Relaxed point defects in NiSb23O37H5 (P1)

Each is one defect in a periodic cell, named by the atoms that it adds and removes. Nearby atoms may have rearranged, and its site needn't be the most stable one. Unless it was free, the lattice is the bulk crystal's, which may come from another functional.

Sb in place of one Ni atom (H10NiO74Sb47, charge -2, atomic moments summing to 0.6 μB), loosely relaxed in r2SCAN+rVV10:
132
Lattice="-7.7461 -11.082 -0.0222 3.8555 -5.5059 11.7497 -7.7733 11.1014 0.0639" pbc="T T T"
Sb -5.693 -4.139 0.019
O -7.806 -2.08 0.012
O -3.852 -4.866 0.091
O -4.159 -0.775 0.063
O -11.651 -0.721 0.102
Sb -5.867 1.206 0.054
Sb -13.664 1.29 0.075
O -7.713 8.993 0.243
H -3.282 -0.737 0.517
H -10.853 -0.973 0.613
H -12.869 -2.003 0.932
H -5.057 -1.961 0.967
O -1.662 0.102 1.016
O -12.895 -2.897 1.337
O -5.34 -2.786 1.442
O -9.282 0.031 1.383
O -10.163 -2.864 1.48
O -2.281 -2.861 1.523
O -6.348 -0.014 1.538
O -14.24 0.064 1.504
H -11.136 -2.945 1.637
H -3.23 -2.831 1.75
Sb -7.864 -1.251 1.848
Sb -0.348 -1.116 1.848
Sb -3.871 -6.761 2.141
Sb -7.729 4.081 2.117
Sb -7.772 -6.875 2.154
Sb -3.876 4.234 2.155
O -6.289 -8.17 2.403
H -4.639 -0.618 2.359
O -9.248 2.808 2.417
O -9.172 -8.231 2.5
O -10.149 -5.56 2.528
O -5.327 -5.461 2.54
O -6.299 2.801 2.498
O -5.327 5.566 2.464
O -2.392 -5.535 2.563
H -13.139 -0.78 2.556
O -3.85 -0.832 2.886
H -12.282 -1.93 3.239
H -3.968 -1.759 3.162
O -12.792 -1.112 3.412
O -7.838 0.7 3.825
O -7.716 -10.268 3.865
Sb -5.891 -9.482 3.862
Sb -9.622 1.544 3.913
O -3.855 -7.583 3.98
O -7.747 -6.123 3.992
Sb -1.991 -4.256 4.019
Sb -9.814 -4.24 3.984
O -11.651 -3.508 3.956
O -3.814 -3.447 3.961
Sb -5.943 1.352 3.959
Sb -1.801 1.569 3.993
O -3.815 3.479 3.987
O -7.717 4.875 3.957
Sb -5.734 6.799 3.971
Sb -5.642 -4.205 4.061
O -6.243 -8.219 5.351
O -6.045 -0.419 5.433
O -9.196 2.831 5.362
O -5.373 5.492 5.413
O -9.144 -8.25 5.464
O -5.294 -5.57 5.479
O -2.388 -5.552 5.49
O -10.179 -5.496 5.498
O -6.311 2.667 5.459
Sb -7.668 -6.944 5.811
Sb -3.826 -6.866 5.821
Sb -7.776 -1.286 5.82
Sb -7.696 4.064 5.783
Sb -3.882 4.248 5.806
Sb -3.856 -1.469 5.945
Sb -11.591 -1.429 6.038
Sb 0.276 -1.319 5.964
O -6.075 -10.995 6.301
O -5.242 -2.868 6.317
O -1.222 -0.032 6.282
O -10.204 -2.813 6.428
O -2.348 -2.803 6.363
O -13.099 -2.643 6.422
O -9.029 0.202 6.393
O -7.519 -1.85 7.733
Sb -6.192 1.138 7.716
Sb -1.536 1.312 7.681
O -3.761 -11.707 7.8
Sb -5.692 -9.731 7.78
Sb -1.825 -9.71 7.809
O -7.49 -8.905 7.775
Sb -2.008 -4.042 7.847
O 0.159 -2.022 7.823
O -3.919 -0.701 7.785
Ni -3.798 -8.239 7.85
O -3.841 -4.806 7.917
Sb -9.89 -4.122 7.86
Sb -5.65 -4.008 7.878
O -11.741 -4.806 8.023
Sb 1.927 -3.989 7.964
O -7.842 2.305 8.031
Sb -3.994 2.233 9.103
O -1.3 0.06 9.215
O -5.27 -13.657 9.26
O -6.136 -10.948 9.269
O -10.065 -2.725 9.279
O -5.284 -2.698 9.34
O -2.325 -2.709 9.298
O -9.233 0.057 9.301
O -6.371 0.151 9.513
Sb -3.705 -12.485 9.627
Sb -3.782 -1.4 9.631
Sb -7.75 -1.266 9.608
Sb 0.157 -1.21 9.639
Sb -0.146 -6.938 9.896
Sb -3.922 -6.846 9.918
Sb -7.765 -6.921 9.959
O 1.37 -4.812 9.996
O -9.088 -8.338 10.26
O -1.55 -8.328 10.336
O -6.242 -8.174 10.343
O -2.442 -5.58 10.329
O -5.34 -5.492 10.255
Sb -4.115 4.693 10.347
O -9.943 -5.604 10.372
O -6.39 3.029 10.534
O -3.833 -14.507 11.488
Sb 1.939 -3.791 11.594
O -7.646 -10.45 11.685
Sb -5.853 -9.57 11.682
Sb -5.643 -4.121 11.699
O -3.809 -3.424 11.748
Sb -1.759 1.387 11.65
Sb -5.93 1.51 11.73

Sb in place of one O atom (H10Ni2O73Sb47, charge +1), loosely relaxed in r2SCAN+rVV10:
132
Lattice="-7.7461 -11.082 -0.0222 3.8555 -5.5059 11.7497 -7.7733 11.1014 0.0639" pbc="T T T"
Sb -13.655 1.189 0.05
H -10.916 -0.873 0.545
H -3.141 -0.941 0.544
H -12.766 -1.974 0.929
H -5.027 -1.972 0.865
O -9.332 0.088 1.152
O -5.19 -2.833 1.315
O -1.533 -0.05 1.33
O -10.103 -2.864 1.416
O -12.957 -2.838 1.363
O -6.4 -0.021 1.399
O -2.415 -3.089 1.468
O -14.118 -0.054 1.518
H -3.394 -3.04 1.588
H -11.052 -2.943 1.66
Sb -7.974 -1.2 1.72
Sb -0.112 -1.323 1.777
Sb -9.478 3.384 1.786
Sb -4.545 -6.969 2.196
Sb -7.055 4.666 2.173
Sb -7.945 -6.872 2.256
Sb -3.716 4.202 2.333
H -5.02 -0.683 2.404
H -12.632 -0.615 2.41
O -6.103 2.949 2.435
O -2.631 -5.927 2.483
O -5.632 -5.372 2.545
O -9.331 -8.263 2.565
O -6.395 -8.147 2.661
O -10.027 -5.544 2.654
O -5.137 5.554 2.871
O -11.903 -0.776 3.043
H -4.204 -1.849 3.069
H -11.789 -1.739 3.102
O -4.411 -0.903 3.136
Sb -2.079 -4.435 3.784
O -7.831 0.843 3.827
O -3.857 -3.582 3.871
Sb -5.989 1.59 3.949
O -7.83 -10.354 3.951
O -4.084 -7.627 4.032
Sb -9.703 1.524 4.028
O -7.694 5.101 4.026
Sb -6.005 -9.58 4.093
O -7.837 -6.154 4.099
Sb -9.672 -4.252 4.149
Sb -5.72 -4.125 4.114
O -11.462 -3.4 4.054
Sb -1.912 1.501 4.078
O -3.812 3.45 4.171
Sb -5.541 6.987 4.279
O -2.41 -5.603 5.377
O -9.257 2.871 5.428
O -6.359 2.903 5.383
O -9.24 -8.294 5.517
O -6.361 -8.283 5.541
O -5.353 -5.51 5.516
O -10.14 -5.534 5.609
O -5.279 5.596 5.679
Sb -3.89 -6.825 5.848
Sb -7.809 4.171 5.818
Sb -7.805 -6.987 5.913
Sb -0.027 -1.185 6.034
Sb -3.854 4.248 5.982
Sb -11.531 -1.416 6.095
Sb -3.794 -1.354 6.056
Sb -7.709 -1.159 6.062
O -6.282 -10.954 6.345
O -5.273 -2.698 6.31
O -2.299 -2.659 6.349
O -13.011 -2.774 6.373
O -9.193 0.116 6.446
O -1.486 0.115 6.447
O -6.253 0.172 6.398
O -10.059 -2.725 6.452
O -3.786 -4.756 7.73
Sb -5.621 -4.035 7.749
Sb -5.896 -9.677 7.814
Sb -1.814 -9.686 7.813
Ni -3.848 -8.316 7.801
Sb -1.967 -3.989 7.785
O 0.06 -1.971 7.844
O -3.844 -11.812 7.871
O -7.748 -8.91 7.883
Sb -9.737 -4 7.947
Sb 2.116 -4.04 7.867
O -7.68 -1.941 7.871
O -3.864 -0.688 7.916
Sb -5.9 1.42 7.885
Sb -1.849 1.409 7.906
O -7.745 2.197 7.887
Ni -3.89 2.809 7.94
O -11.567 -4.743 7.966
O -5.291 -13.83 9.335
O -6.244 -10.974 9.271
O -5.259 -2.803 9.299
O -2.31 -2.755 9.313
O -9.239 0.117 9.333
O -6.281 0.141 9.35
O -1.451 0.091 9.336
O -10.069 -2.695 9.422
Sb -3.812 -12.541 9.7
Sb -3.801 -1.503 9.716
Sb -7.762 -1.18 9.701
Sb 0.046 -1.204 9.672
Sb -7.724 -7.006 9.84
Sb -3.786 -6.961 9.825
Sb 0.004 -7.016 9.869
Sb -3.898 4.233 9.944
O -5.278 -5.669 9.989
O -9.207 -8.277 10.218
O -1.478 -8.303 10.239
O -2.368 -5.625 10.209
O 2.418 -5.555 10.219
O -6.292 -8.302 10.253
O -10.169 -5.575 10.304
O -6.324 2.805 10.368
Sb -5.747 -4.228 11.288
O -3.914 -3.495 11.598
Sb -1.79 1.461 11.648
O -3.817 -14.547 11.724
O -0.025 -10.486 11.657
O -7.709 -10.423 11.741
Sb -1.834 -9.655 11.654
Sb -5.879 -9.628 11.654
O -3.92 -7.648 11.685
O -7.854 -6.282 11.72
O -0.081 -6.276 11.742
Sb -2.09 -4.288 11.682
Sb 2.102 -4.189 11.659
Sb -5.961 1.366 11.665
O -3.911 3.448 11.766

Sb in place of one O atom (H10Ni2O73Sb47, charge +3), loosely relaxed in r2SCAN+rVV10:
132
Lattice="-7.7461 -11.082 -0.0222 3.8555 -5.5059 11.7497 -7.7733 11.1014 0.0639" pbc="T T T"
O -3.79 -5.055 -0.01
H -10.942 -1.136 0.514
H -3.111 -0.998 0.541
H -4.991 -2.03 0.834
H -12.879 -1.924 0.961
O -5.193 -2.88 1.298
O -10.168 -2.704 1.304
O -6.293 -0.067 1.298
O -1.532 -0.041 1.316
O -13 -2.802 1.382
O -9.091 0.287 1.378
O -2.378 -3.011 1.483
O -14.082 -0.031 1.492
H -3.353 -3.022 1.623
H -11.071 -2.875 1.655
Sb -7.809 -1.236 1.749
Sb -0.089 -1.288 1.778
Sb -7.799 -6.933 2.133
Sb -3.797 4.242 2.196
Sb -7.324 4.289 2.174
Sb -3.95 -6.898 2.315
H -5.011 -0.684 2.319
H -12.499 -0.544 2.406
O -9.286 -8.227 2.459
O -6.32 -8.207 2.518
O -10.18 -5.459 2.527
O -5.335 -5.499 2.486
O -6.075 2.789 2.48
O -2.408 -5.682 2.556
O -5.428 5.483 2.563
O -11.763 -0.736 3.02
Sb -9.076 1.794 2.992
H -4.2 -1.813 3.091
H -11.769 -1.703 3.145
O -4.564 -0.915 3.158
O -7.616 0.727 3.77
O -7.851 -10.366 3.869
Sb -2.005 -4.242 3.855
Sb -5.682 -4.128 3.905
O -3.831 -3.474 3.909
Sb -6.055 -9.558 3.966
O -7.813 -6.135 3.957
Sb -9.777 -4.239 4.042
O -11.609 -3.469 3.953
Sb -1.92 1.542 3.954
O -7.7 4.973 3.996
Sb -5.776 1.55 4.058
O -3.86 3.529 4.06
Sb -5.686 6.879 4.078
O -3.881 -7.501 4.252
O -9.075 2.798 5.059
Sb -10.746 1.656 5.309
O -9.261 -8.265 5.405
O -6.398 -8.278 5.435
O -6.293 2.888 5.422
O -10.167 -5.519 5.521
O -5.44 -5.386 5.454
O -2.344 -5.433 5.468
O -5.339 5.564 5.533
Sb -7.823 -6.953 5.787
Sb -7.765 4.129 5.804
Sb -3.88 4.266 5.903
Sb -3.914 -6.447 6.04
Sb -3.852 -1.319 5.996
Sb -0.061 -1.182 6.007
Sb -7.873 -0.991 6.023
Sb -11.699 -1.463 6.111
O -6.298 -10.975 6.33
O -5.36 -2.627 6.265
O -2.373 -2.626 6.331
O -13.157 -2.781 6.372
O -10.164 -2.695 6.418
O -1.513 0.132 6.405
O -6.326 0.22 6.37
O -9.283 0.383 6.549
Ni -3.752 -8.318 7.617
O -3.895 -4.759 7.611
Sb -2.004 -3.958 7.737
Sb -5.753 -3.919 7.695
Sb -5.935 -9.687 7.781
O -7.761 -8.893 7.848
Sb 2.043 -4.072 7.844
O -0.015 -1.974 7.827
O -7.747 -1.868 7.795
O -3.933 -11.818 7.87
O -11.634 -4.764 7.888
Sb -9.81 -4.002 7.882
O -3.967 -0.654 7.867
Sb -5.83 1.375 7.899
Sb -1.858 1.433 7.853
Ni -3.876 2.835 7.899
O -7.667 2.232 7.954
Sb -1.716 -9.547 8.2
O -5.356 -13.877 9.319
O -6.296 -10.952 9.257
O -5.303 -2.794 9.308
O -2.405 -2.753 9.258
O -6.285 0.101 9.345
O -1.52 0.096 9.292
O -10.129 -2.716 9.374
O -9.23 0.037 9.448
Sb -0.008 -1.181 9.646
Sb -3.878 -12.582 9.688
Sb -3.828 -1.441 9.675
Sb -7.715 -1.264 9.672
Sb -7.762 -6.987 9.823
Sb -3.901 -6.911 9.847
Sb 0.105 -7.061 9.877
Sb -3.888 4.222 9.938
O -5.326 -5.562 10.109
O -2.408 -5.636 10.147
O -1.388 -8.471 10.184
O -9.21 -8.279 10.25
O -6.25 -8.247 10.18
O 2.378 -5.606 10.208
O -10.177 -5.564 10.291
O -6.265 2.744 10.391
Sb -5.645 -4.106 11.39
Sb -5.901 -9.575 11.636
Sb -2.014 -4.31 11.598
Sb 2.077 -4.199 11.633
O -3.807 -3.418 11.594
O -3.846 -14.542 11.679
O -7.728 -10.368 11.715
Sb -1.758 -9.792 11.705
O -3.958 -7.609 11.689
O -7.743 -6.201 11.674
Sb -1.819 1.475 11.687
O -0.07 -6.376 11.752
Sb -9.813 -4.272 11.772
Sb -5.886 1.364 11.751
O -3.896 3.451 11.767

Sb in place of one O atom (H10Ni2O73Sb47, charge +5), loosely relaxed in r2SCAN+rVV10:
132
Lattice="-7.7461 -11.082 -0.0222 3.8555 -5.5059 11.7497 -7.7733 11.1014 0.0639" pbc="T T T"
O -4.176 -0.752 0.049
Sb -13.621 1.23 0.055
Sb -9.763 6.973 0.096
O -7.735 8.985 0.073
H -10.901 -0.689 0.411
H -3.378 -0.8 0.627
H -5.105 -2.001 0.874
H -12.692 -1.879 0.917
O -10.014 -2.881 1.198
O -9.293 -0.029 1.18
O -5.239 -2.862 1.336
O -12.716 -2.768 1.342
O -1.535 0.026 1.344
O -2.444 -2.898 1.541
H -10.97 -2.805 1.481
O -14.053 -0.026 1.528
O -6.7 0.324 1.513
Sb -8.357 -1.696 1.636
H -3.417 -2.927 1.694
Sb -0.094 -1.23 1.825
Sb -8.249 1.581 1.978
Sb -7.768 -6.958 2.144
Sb -3.864 -6.845 2.184
Sb -3.685 4.174 2.301
Sb -7.152 4.703 2.346
O -5.318 -5.506 2.423
H -12.358 -0.576 2.439
O -6.322 -8.253 2.483
O -9.343 -8.186 2.507
O -2.374 -5.594 2.527
O -10.146 -5.502 2.618
H -5.777 -0.664 2.632
O -6.515 2.826 2.655
O -5.341 5.51 2.714
O -11.596 -0.801 3.007
H -4.789 -1.775 3.146
H -11.662 -1.763 3.159
O -5.354 -1.035 3.434
O -7.776 -10.366 3.868
Sb -5.937 -9.56 3.932
Sb -5.715 -4.246 3.918
Sb -2.061 -4.191 3.91
O -3.905 -3.452 3.95
O -3.917 -7.548 4.038
O -7.734 -6.188 3.984
O -11.48 -3.434 4.029
O -7.833 0.865 3.979
Sb -1.849 1.484 3.965
Sb -9.688 -4.29 4.122
O -3.974 3.464 4.148
O -7.713 5.139 4.147
Sb -5.841 1.633 4.314
Sb -5.566 7.043 4.319
Sb -9.681 1.27 4.81
O -9.252 -8.295 5.404
O -6.338 -8.339 5.458
O -2.358 -5.475 5.46
O -5.293 -5.433 5.513
O -9.209 3.023 5.469
O -10.111 -5.574 5.568
O -6.35 2.97 5.628
O -5.282 5.588 5.631
Sb -7.783 -7.024 5.811
Sb -3.808 -6.76 5.836
Sb -3.789 -1.371 5.924
Sb -0.027 -1.19 5.972
Sb -7.779 4.306 5.957
Sb -3.845 4.262 5.987
Sb -11.567 -1.46 6.138
Sb -7.554 -1.213 6.073
O -6.252 -11.034 6.331
O -13.035 -2.835 6.33
O -2.354 -2.688 6.312
O -5.412 -2.559 6.277
O -6.237 0.293 6.346
O -1.502 0.108 6.362
O -10.065 -2.736 6.452
O -9.059 0.316 6.49
Sb -5.658 -4.083 7.532
Sb -5.927 -9.667 7.693
O -3.825 -4.749 7.708
Sb -1.989 -4.001 7.743
O -7.777 -8.928 7.797
Ni -3.85 -8.308 7.761
O 0.031 -1.981 7.79
O -3.907 -0.692 7.788
Sb -1.871 1.392 7.828
O -3.858 -11.843 7.893
O -11.567 -4.766 7.936
Sb 2.114 -4.078 7.891
Sb -9.736 -4.018 7.946
O -7.672 -1.892 7.885
Sb -5.862 1.473 7.943
O -7.71 2.273 8.024
Ni -3.863 2.834 7.957
Sb -1.784 -9.548 8.125
O -5.301 -13.841 9.322
O -6.356 -10.875 9.267
O -5.221 -2.864 9.259
O -2.339 -2.772 9.299
O -1.576 0.012 9.257
O -6.243 0.131 9.325
O -10.038 -2.718 9.424
O -9.237 0.059 9.395
Sb -3.72 -1.379 9.596
Sb -0.014 -1.228 9.611
Sb -3.787 -12.595 9.716
Sb -7.706 -1.166 9.723
Sb -7.813 -6.988 9.775
Sb -3.953 -6.957 9.767
Sb -0.002 -7.053 9.897
O -5.412 -5.615 9.937
Sb -3.899 4.242 9.987
O -1.438 -8.46 10.196
O -9.213 -8.319 10.23
O -6.286 -8.225 10.158
O -2.487 -5.69 10.219
O 2.396 -5.551 10.226
O -10.174 -5.561 10.315
O -6.324 2.845 10.483
Sb -5.753 -3.957 10.901
Sb -5.922 -9.779 11.324
O -3.913 -7.731 11.591
O -7.858 -6.153 11.612
Sb -1.99 -4.395 11.594
Sb 2.114 -4.142 11.637
O -3.92 -3.501 11.64
O -3.807 -14.513 11.696
O -7.737 -10.456 11.676
O 0.056 -10.501 11.729
Sb -1.794 -9.768 11.73
Sb -1.772 1.522 11.74

Sb in place of one O atom (H10Ni2O73Sb47, charge -1), loosely relaxed in r2SCAN+rVV10:
132
Lattice="-7.7461 -11.082 -0.0222 3.8555 -5.5059 11.7497 -7.7733 11.1014 0.0639" pbc="T T T"
Sb -13.612 1.233 0.045
Sb -9.782 6.995 0.063
H -10.849 -0.967 0.529
H -3.131 -1.014 0.507
H -5.041 -1.886 0.82
H -12.719 -2.02 0.928
O -9.299 -0.221 0.977
O -5.231 -2.721 1.306
O -6.415 -0.065 1.341
O -10.074 -2.984 1.421
O -12.939 -2.869 1.385
O -2.423 -2.739 1.408
O -1.445 0.038 1.374
O -14.056 -0.028 1.505
H -11.031 -3.008 1.643
H -3.381 -2.813 1.628
Sb -7.892 -1.369 1.628
Sb -0.058 -1.274 1.806
Sb -9.759 2.747 1.942
Sb -4.263 -6.602 2.078
Sb -7.527 4.39 2.114
Sb -7.855 -6.906 2.206
H -4.977 -0.601 2.337
Sb -3.862 4.203 2.271
H -12.579 -0.622 2.405
O -9.282 -8.277 2.496
O -6.409 -8.223 2.534
O -2.733 -5.334 2.485
O -6.268 2.884 2.478
O -10.133 -5.597 2.61
O -5.646 -5.17 2.605
O -5.245 5.586 2.654
O -4.293 -0.734 3.024
H -11.811 -1.781 3.135
O -11.885 -0.811 3.067
H -4.215 -1.697 3.162
Sb -2.192 -4.162 3.946
O -7.733 -10.349 3.965
Sb -5.914 -9.459 4.001
O -4.205 -7.389 3.972
O -11.548 -3.457 4.026
O -7.803 0.668 4.029
Sb -1.838 1.476 3.981
Sb -6.019 1.589 3.996
O -7.764 5.051 3.987
O -7.847 -6.169 4.055
Sb -9.745 -4.294 4.061
O -3.981 -3.29 4.054
O -3.914 3.451 4.119
Sb -5.634 6.879 4.115
Sb -5.822 -4.021 4.18
Sb -9.696 1.271 4.287
O -9.262 -8.304 5.441
O -2.477 -5.501 5.415
O -9.304 2.852 5.445
O -6.402 2.888 5.435
O -6.374 -8.244 5.504
O -10.169 -5.565 5.554
O -5.404 -5.388 5.597
O -5.311 5.569 5.591
Sb -3.961 -6.762 5.797
Sb -7.863 4.165 5.775
Sb -7.855 -6.982 5.872
Sb -3.887 4.227 5.931
Sb 0.032 -1.157 6.001
Sb -11.558 -1.445 6.11
Sb -3.829 -1.321 6.104
Sb -7.638 -1.181 6.131
O -2.347 -2.653 6.342
O -6.226 -10.971 6.374
O -13.046 -2.747 6.413
O -10.076 -2.746 6.449
O -5.327 -2.609 6.445
O -1.448 0.108 6.444
O -9.096 0.119 6.548
O -6.195 0.152 6.496
Ni -3.831 -8.331 7.732
Sb -5.887 -9.672 7.823
O -3.8 -4.702 7.799
Sb -5.654 -4.022 7.822
Sb -1.974 -3.982 7.758
O 0.07 -1.977 7.81
O -3.793 -11.827 7.889
Sb -1.786 -9.702 7.913
O -7.747 -8.929 7.87
O -11.568 -4.759 7.94
Sb -9.732 -4.016 7.931
Sb 2.12 -4.041 7.857
O -7.703 -1.969 7.947
Sb -1.851 1.373 7.91
Ni -3.866 2.825 7.937
O -3.775 -0.653 7.974
Sb -5.876 1.427 7.971
O -7.722 2.193 7.954
O -5.28 -13.841 9.333
O -6.234 -10.99 9.268
O -5.285 -2.707 9.3
O -2.245 -2.733 9.291
O -10.057 -2.744 9.432
O -9.214 0.078 9.408
O -6.242 0.127 9.406
O -1.421 0.084 9.351
Sb 0.052 -1.238 9.643
Sb -3.777 -12.574 9.711
Sb -3.748 -6.998 9.745
Sb 0.037 -7.034 9.817
Sb -3.764 -1.531 9.765
Sb -7.701 -1.195 9.765
Sb -7.731 -7.06 9.88
O -5.242 -5.761 9.94
Sb -3.864 4.241 9.964
O -1.411 -8.353 10.209
O -2.281 -5.705 10.156
O 2.461 -5.544 10.236
O -6.306 -8.38 10.259
O -9.217 -8.34 10.272
O -10.127 -5.576 10.323
O -6.265 2.81 10.352
Sb -5.76 -4.306 11.319
O -3.864 -3.605 11.371
Sb -5.885 -9.728 11.631
O -3.818 -7.792 11.584
Sb -2.068 -4.346 11.621
O -3.781 -14.52 11.681
O -7.717 -10.502 11.749
O 0.016 -10.358 11.724
Sb -1.84 -9.617 11.701
O -0.025 -6.252 11.682
Sb 2.136 -4.169 11.662
Sb -1.791 1.396 11.715
O -7.84 -6.394 11.768
O -3.906 3.474 11.796

Sb in place of one O atom (H10Ni2O73Sb47, charge -3), loosely relaxed in r2SCAN+rVV10:
132
Lattice="-7.7461 -11.082 -0.0222 3.8555 -5.5059 11.7497 -7.7733 11.1014 0.0639" pbc="T T T"
Sb -5.963 1.249 0.034
Sb -9.667 6.914 0.07
H -3.021 -0.675 0.438
O -3.718 -4.703 0.484
Sb -5.513 -3.754 0.474
H -10.873 -0.85 0.512
H -12.696 -1.973 0.866
H -4.555 -1.462 1.043
O -10.076 -2.936 1.332
O -12.869 -2.841 1.31
O -1.528 -0.06 1.261
O -9.395 -0.03 1.318
O -6.457 -0.117 1.381
O -14.094 0 1.409
H -11.041 -2.956 1.535
O -4.363 -2.297 1.513
O -1.91 -2.919 1.639
H -2.878 -2.593 1.669
Sb -8.012 -1.363 1.697
Sb -0.077 -1.311 1.746
Sb -7.758 -6.949 2.062
Sb -3.844 -6.755 2.096
Sb -7.812 4.094 2.137
Sb -3.866 4.235 2.157
O -9.225 -8.251 2.405
O -6.3 -8.234 2.409
H -12.665 -0.663 2.361
O -5.289 5.602 2.424
O -10.124 -5.579 2.476
O -9.228 2.747 2.478
O -6.314 2.824 2.507
O -2.278 -5.65 2.593
O -5.292 -5.493 2.579
H -5.864 -0.736 2.947
H -4.865 -1.853 3.03
H -11.887 -1.819 3.103
O -12.028 -0.854 3.079
O -5.527 -1.37 3.616
O -7.759 -10.332 3.846
Sb -5.919 -9.528 3.869
O -3.883 -7.623 3.946
O -7.746 -6.181 3.906
Sb -9.744 -4.275 3.922
O -11.561 -3.481 3.893
Sb -1.832 1.528 3.885
Sb -5.653 6.866 3.918
Sb -1.976 -4.277 3.998
O -3.809 -3.56 4.015
O -7.742 0.75 3.978
Sb -9.578 1.494 3.986
Sb -5.934 1.599 4.048
O -3.894 3.505 4.013
O -7.713 4.926 3.956
Sb -5.653 -4.268 4.126
O -9.22 -8.264 5.325
O -6.321 -8.272 5.355
O -10.116 -5.546 5.407
O -9.226 2.851 5.39
O -5.309 5.562 5.374
O -2.333 -5.616 5.469
O -6.345 2.891 5.46
O -5.26 -5.603 5.552
Sb -7.766 -6.98 5.741
Sb -3.776 -6.928 5.791
Sb -7.814 4.17 5.796
Sb -3.858 4.302 5.849
Sb -3.808 -1.457 5.936
Sb -0.008 -1.135 5.929
Sb -11.674 -1.431 6.127
Sb -7.721 -1.137 6.199
O -6.269 -10.934 6.275
O -13.166 -2.783 6.286
O -5.273 -2.77 6.297
O -2.339 -2.748 6.347
O -1.472 0.176 6.297
O -6.237 0.191 6.443
O -10.186 -2.707 6.465
O -9.226 0.154 6.578
Sb 1.988 -4.211 7.624
Sb -5.9 -9.649 7.735
O -7.75 -8.851 7.719
O -11.678 -4.919 7.67
O -0.05 -1.888 7.741
O -3.789 -0.645 7.746
Ni -3.836 -8.263 7.83
Sb -5.639 -4.064 7.779
Sb -1.855 1.457 7.756
Ni -3.847 2.875 7.844
O -4.105 -11.878 7.896
O -3.79 -4.774 7.87
Sb -9.882 -4.026 7.922
Sb -1.989 -3.933 7.916
Sb -5.81 1.425 7.935
Sb -1.824 -9.691 8
O -7.607 -1.963 7.962
O -7.706 2.163 8.072
O -6.375 -10.899 9.188
O 2.101 -3.029 9.187
O -5.24 -2.726 9.203
O -1.507 0.191 9.237
O -2.365 -2.6 9.315
O -10.618 -2.965 9.367
O -5.816 0.193 9.417
Sb -3.956 -1.247 9.619
Sb -0.08 -1.18 9.577
Sb -4.23 -12.676 9.734
Sb -7.78 -6.929 9.842
Sb -3.871 -6.769 9.793
Sb 0.061 -7.033 9.87
Sb -3.83 4.199 9.916
Sb -7.382 -2.091 10.012
Sb -1.759 -11.349 10.246
O -9.196 -8.277 10.223
O -6.329 -8.241 10.178
O -10.101 -5.593 10.246
O 2.518 -5.582 10.174
O -5.349 -5.491 10.178
O -2.423 -5.487 10.237
O -1.406 -8.118 10.567
O -6.281 2.87 10.56
Sb -5.86 -9.634 11.491
Sb 2.079 -4.182 11.545
O -7.688 -10.431 11.639
O -4.022 -7.596 11.594
O 0.102 -5.902 11.582
Sb -1.773 1.438 11.648
O -3.849 -14.524 11.717
O -7.853 -6.289 11.745
Sb -9.808 -4.224 11.708
Sb -5.717 -4.131 11.655
O -3.889 -3.418 11.746
O -3.786 3.436 11.739
